Relaxed surfaces of PbSr7Ba8O32 (P1)

Miller indices refer to the conventional cell with roughly a = 8.5 Å, b = 8.5 Å, c = 10.8 Å, alpha = 90.9°, beta = 90.8°, gamma = 78.0°. A slab's termination, or an adsorbate's site, needn't be the most stable one. Unless it was free, the lattice is the bulk crystal's, which may come from another functional.

A (110) slab (16 Ba, 64 O, 2 Pb and 14 Sr atoms), relaxed in r2SCAN with the first 48 atoms held:
96
Lattice="10.6489 0 0 0.0296 10.8393 0 0 0 27.1794" pbc="T T F"
O 0.033 0.055 11.085
O 7.949 2.732 11.194
O 5.371 5.489 11.211
O 2.617 8.152 11.203
O 4.847 0.046 11.267
O 10.281 5.433 11.27
O 2.65 3.255 11.374
O 7.984 8.672 11.375
Sr 8.164 0.262 11.917
Ba 5.227 2.71 11.933
Sr 7.825 5.254 11.924
Ba 10.56 8.085 11.907
Ba 0.054 2.823 11.96
Sr 2.785 5.68 11.959
Ba 5.379 8.243 11.981
Sr 2.448 10.668 11.98
O 5.704 0.075 12.484
O 2.626 2.27 12.487
O 7.953 7.682 12.483
O 0.326 5.45 12.597
O 10.61 10.836 12.58
O 8.006 2.786 12.666
O 5.236 5.449 12.69
O 2.66 8.197 12.676
O 7.726 0.035 14.513
O 2.868 0.053 14.489
O 5.34 2.705 14.491
O 7.933 5.425 14.499
O 10.646 7.928 14.504
O 10.637 3.125 14.644
O 3.013 5.395 14.571
O 5.332 8.599 14.691
Sr 5.28 0.197 15.178
Ba 2.603 2.736 15.183
Sr 10.524 5.563 15.238
Ba 7.942 8.163 15.181
Ba 8.048 2.671 15.265
Sr 5.45 5.206 15.268
Ba 2.72 8.1 15.265
Pb 0.044 10.709 15.46
O 5.348 7.613 15.796
O 10.651 2.283 15.859
O 2.323 5.412 15.898
O 2.587 10.831 15.94
O 8.243 10.826 15.922
O 5.337 2.696 15.962
O 8.037 5.374 15.98
O 10.642 8.117 15.964
O 10.624 2.823 7.85
O 5.282 7.945 7.866
O 8.062 0.187 7.988
O 5.255 3.273 8.01
O 2.539 5.554 7.996
O 2.282 0.168 8.093
O 8.321 5.516 8.098
O 10.589 8.751 8.159
Ba 7.853 2.901 8.543
Ba 2.687 2.77 8.616
Ba 7.99 8.198 8.602
Ba 2.554 8.335 8.567
Sr 10.471 0.338 8.677
Sr 0.102 5.303 8.794
Sr 5.109 5.67 8.786
Pb 5.313 0.015 8.884
O 10.629 7.736 9.242
O 5.288 2.497 9.279
O 10.61 2.809 9.341
O 5.274 8.256 9.324
O 7.769 0.104 9.448
O 7.606 5.545 9.412
O 2.87 0.131 9.463
O 2.632 5.463 9.482
O 5.415 10.759 17.663
O 2.663 2.644 17.829
O 0.042 5.346 17.752
O 5.008 5.328 17.784
O 7.981 8.061 17.83
O 10.263 10.773 17.82
O 8.03 3.111 17.983
O 2.718 8.542 17.962
Sr 2.91 0.184 18.364
Sr 2.509 5.138 18.378
Sr 8.181 5.6 18.404
Sr 7.802 10.552 18.409
Ba 5.259 7.947 18.52
Ba 10.576 2.586 18.595
Ba 5.44 2.763 18.585
Ba 0.129 8.141 18.573
O 0.526 10.804 18.992
O 7.98 2.116 19.096
O 5.73 5.365 19.096
O 2.671 7.536 19.062
O 10.591 5.324 19.241
O 5.326 10.728 19.154
O 2.72 2.72 19.319
O 8.043 8.144 19.319

A (110) slab (16 Ba, 64 O, 2 Pb and 14 Sr atoms), relaxed in r2SCAN with the first 48 atoms held:
96
Lattice="10.6489 0 0 0.0296 10.8393 0 0 0 27.2833" pbc="T T F"
O 7.726 0.035 11.327
O 2.868 0.053 11.304
O 5.34 2.705 11.306
O 7.933 5.425 11.314
O 10.646 7.928 11.319
O 3.013 5.395 11.385
O 10.637 3.125 11.458
O 5.332 8.599 11.506
Sr 5.28 0.197 11.992
Ba 2.603 2.736 11.998
Ba 7.942 8.163 11.996
Ba 8.048 2.671 12.08
Sr 5.45 5.206 12.083
Sr 10.524 5.563 12.053
Ba 2.72 8.1 12.08
Pb 0.044 10.709 12.274
O 5.348 7.613 12.611
O 10.651 2.283 12.673
O 2.323 5.412 12.712
O 8.243 10.826 12.736
O 5.337 2.696 12.776
O 8.037 5.374 12.794
O 10.642 8.117 12.778
O 2.587 10.831 12.755
O 5.435 10.787 14.489
O 2.673 2.625 14.598
O 0.095 5.382 14.615
O 7.99 8.045 14.607
O 5.005 5.326 14.673
O 10.249 10.779 14.671
O 8.022 3.148 14.778
O 2.708 8.565 14.778
Sr 2.887 0.155 15.32
Ba 10.599 2.603 15.336
Sr 2.549 5.147 15.327
Ba 5.284 7.977 15.31
Ba 5.426 2.716 15.364
Sr 8.157 5.573 15.362
Ba 0.103 8.136 15.385
Sr 7.82 10.561 15.383
O 7.998 2.162 15.891
O 2.677 7.575 15.886
O 0.458 10.808 15.887
O 5.698 5.343 16.001
O 5.333 10.728 15.984
O 2.729 2.679 16.07
O 10.609 5.342 16.094
O 8.033 8.09 16.08
O 0.013 0.095 8.039
O 7.935 2.697 7.964
O 2.618 8.095 7.986
O 5.374 5.513 8.085
O 4.838 0.033 8.185
O 2.656 3.277 8.183
O 10.236 5.443 8.23
O 7.995 8.694 8.212
Ba 5.2 2.645 8.67
Ba 0.068 2.845 8.704
Ba 10.546 8.077 8.708
Ba 5.393 8.289 8.739
Sr 8.159 0.265 8.863
Sr 7.779 5.229 8.871
Sr 2.829 5.677 8.894
Sr 2.437 10.658 8.896
O 2.614 2.318 9.328
O 7.944 7.71 9.332
O 5.645 0.076 9.445
O 10.574 0.016 9.543
O 8.005 2.77 9.453
O 0.346 5.451 9.523
O 2.665 8.184 9.473
O 5.28 5.461 9.575
O 2.693 5.302 17.83
O 2.519 10.732 17.83
O 8.205 10.787 17.81
O 0.067 2.588 17.932
O 8.363 5.26 17.892
O 5.335 7.949 17.942
O 5.369 3.014 18.06
O 0.053 8.472 18.114
Sr 10.609 0.104 18.404
Sr 0.209 5.064 18.523
Sr 5.243 5.486 18.476
Ba 7.969 2.631 18.642
Ba 2.636 8.026 18.621
Pb 5.496 10.515 18.63
Ba 2.812 2.51 18.673
Ba 8.129 7.935 18.694
O 5.4 2.057 19.197
O 7.667 5.288 19.216
O 0.075 7.445 19.191
O 3.103 10.647 19.201
O 2.802 5.233 19.317
O 8.203 10.694 19.291
O 0.08 2.584 19.423
O 5.359 7.968 19.426

A (001) slab (8 Ba, 32 O, 1 Pb and 7 Sr atoms), relaxed in r2SCAN with the first 24 atoms held:
48
Lattice="8.442 0 0 1.7863 8.3127 0 0 0 24.633" pbc="T T F"
O 4.638 0.318 10.349
O 0.468 0.378 10.418
Ba 2.575 1.998 10.781
O 4.501 3.685 10.817
O 8.738 3.661 10.791
O 5.65 4.602 10.832
Ba 3.413 6.283 10.795
Ba 6.751 1.981 10.859
O 1.409 4.625 10.869
Ba 7.614 6.288 10.894
O 9.746 7.911 11.24
O 5.529 7.944 11.316
Sr 0.911 3.995 13.324
Sr 5.007 4.231 13.33
O 1.886 1.631 13.548
O 5.983 1.891 13.508
O 7.45 2.182 13.546
O 3.125 2.451 13.532
O 7.305 5.501 13.493
O 2.852 5.687 13.537
O 3.943 6.693 13.51
O 7.908 6.872 13.531
Sr 1.808 8.17 13.687
Sr 4.083 0.078 13.751
Pb 0.323 0.217 8.032
Sr 6.248 8.16 7.992
O 2.377 1.312 8.139
O 6.046 1.805 8.172
O 7.372 2.484 8.235
O 2.667 2.765 8.194
O 3.149 5.616 8.226
O 8.231 6.64 8.2
O 3.891 6.914 8.226
O 7.004 5.774 8.258
Sr 5.12 4.094 8.356
Sr 9.205 4.36 8.364
O 1.279 4.445 15.74
O 5.472 4.475 15.749
O 0.516 0.369 16.141
Ba 6.682 2.06 16.146
Ba 7.607 6.127 16.099
O 5.37 7.777 16.144
O 9.598 7.758 16.082
O 4.708 0.417 16.178
Ba 2.449 2.074 16.24
Ba 3.389 6.124 16.184
O 4.52 3.717 16.606
O 8.756 3.703 16.598
